Relaxed crystal structures

Fe2VO5 (C2/c), relaxed in HSE06:
{"group": "C2/c", "cell": {"a": 7.823, "b": 7.814, "c": 7.582, "beta": 122.64}, "sites": [["Fe", "4a", 0, 0, 0], ["Fe", "4c", 0.25, 0.25, 0], ["V", "4e", 0, 0.3713, 0.25], ["O", "4e", 0, 0.853, 0.25], ["O", "8f", 0.0753, 0.2439, 0.1237], ["O", "8f", 0.1968, 0.4996, 0.4132]]}

CoFe3V2O10 (C2), relaxed in r2SCAN+U:
{"group": "C2", "cell": {"a": 7.866, "b": 7.852, "c": 15.058, "beta": 122.98}, "sites": [["Co", "4c", 0.0036, 0, 0.3767], ["Fe", "4c", 0.0027, 0.0066, 0.1257], ["Fe", "4c", 0.7528, 0.2563, 0.1255], ["Fe", "4c", 0.2525, 0.2507, 0.3752], ["V", "2a", 0, 0.3785, 0], ["V", "4c", 0.0078, 0.633, 0.252], ["V", "2b", 0, 0.3696, 0.5], ["O", "2a", 0, 0.864, 0], ["O", "4c", 0.0086, 0.1511, 0.2493], ["O", "2b", 0, 0.8493, 0.5], ["O", "4c", 0.9169, 0.249, 0.0597], ["O", "4c", 0.0858, 0.7629, 0.1901], ["O", "4c", 0.1971, 0.5071, 0.085], ["O", "4c", 0.8091, 0.5055, 0.1681], ["O", "4c", 0.0742, 0.242, 0.4351], ["O", "4c", 0.9298, 0.76, 0.3155], ["O", "4c", 0.801, 0.4993, 0.418], ["O", "4c", 0.2054, 0.5022, 0.3349]]}

CoFe3V2O10 (P21/c), relaxed in r2SCAN+U:
{"group": "P2_1/c", "cell": {"a": 6.598, "b": 7.626, "c": 7.779, "beta": 90.42}, "sites": [["Co", "2c", 0, 0, 0.5], ["Fe", "2d", 0.5, 0, 0.5], ["Fe", "4e", 0.25, 0.2183, 0.1738], ["V", "4e", 0.2491, 0.8692, 0.8771], ["O", "4e", 0.2453, 1.0003, 0.6966], ["O", "4e", 0.2521, 0.9949, 0.053], ["O", "4e", 0.04, 0.7335, 0.8767], ["O", "4e", 0.4591, 0.7375, 0.8681], ["O", "4e", 0.2537, 0.1272, 0.3944]]}

CoFe3V2O10 (P1), relaxed in r2SCAN+U:
{"group": "P1", "cell": {"a": 5.603, "b": 5.638, "c": 6.934, "alpha": 107.67, "beta": 108.06, "gamma": 53.3}, "sites": [["Fe", "1a", 0, 0, 0], ["Fe", "1a", 0.026, -0.0148, 0.4979], ["V", "1a", 0.6496, 0.6252, 0.226], ["V", "1a", 0.647, 0.6191, 0.7272], ["Co", "1a", 0.3783, 0.3602, 0.2837], ["Fe", "1a", 0.38, 0.347, 0.7756], ["O", "1a", 0.2107, 0.8086, 0.2461], ["O", "1a", 0.8108, 0.198, 0.7438], ["O", "1a", 0.7495, 0.4286, 0.4449], ["O", "1a", 0.444, 0.7394, 0.9578], ["O", "1a", 0.2776, 0.5801, 0.5679], ["O", "1a", 0.5831, 0.255, 0.0547], ["O", "1a", 0.0028, 0.3678, 0.1533], ["O", "1a", 0.364, 0.0128, 0.6554], ["O", "1a", 0.9518, 0.65, 0.8359], ["O", "1a", 0.6692, 0.9245, 0.3421]]}

CoFe3V2O10 (P1), relaxed in r2SCAN+U:
{"group": "P1", "cell": {"a": 3.716, "b": 5.291, "c": 9.791, "alpha": 90.58, "beta": 90.08, "gamma": 110.39}, "sites": [["Co", "1a", 0, 0, 0], ["Fe", "1a", 0.0059, 0.0027, 0.3806], ["Fe", "1a", 0.2827, 0.5644, 0.5099], ["Fe", "1a", 0.2917, 0.574, 0.8768], ["V", "1a", 0.3657, 0.6273, 0.1881], ["V", "1a", 0.963, 0.926, 0.6971], ["O", "1a", 0.0956, 0.1896, 0.8136], ["O", "1a", 0.0994, 0.197, 0.5543], ["O", "1a", 0.1984, 0.3888, 0.3178], ["O", "1a", 0.2084, 0.3796, 0.0627], ["O", "1a", 0.3994, 0.7969, 0.6887], ["O", "1a", 0.4357, 0.8728, 0.0251], ["O", "1a", 0.4569, 0.908, 0.346], ["O", "1a", 0.8305, 0.6535, 0.8465], ["O", "1a", 0.8419, 0.6851, 0.5169], ["O", "1a", 0.8668, 0.7256, 0.1957]]}
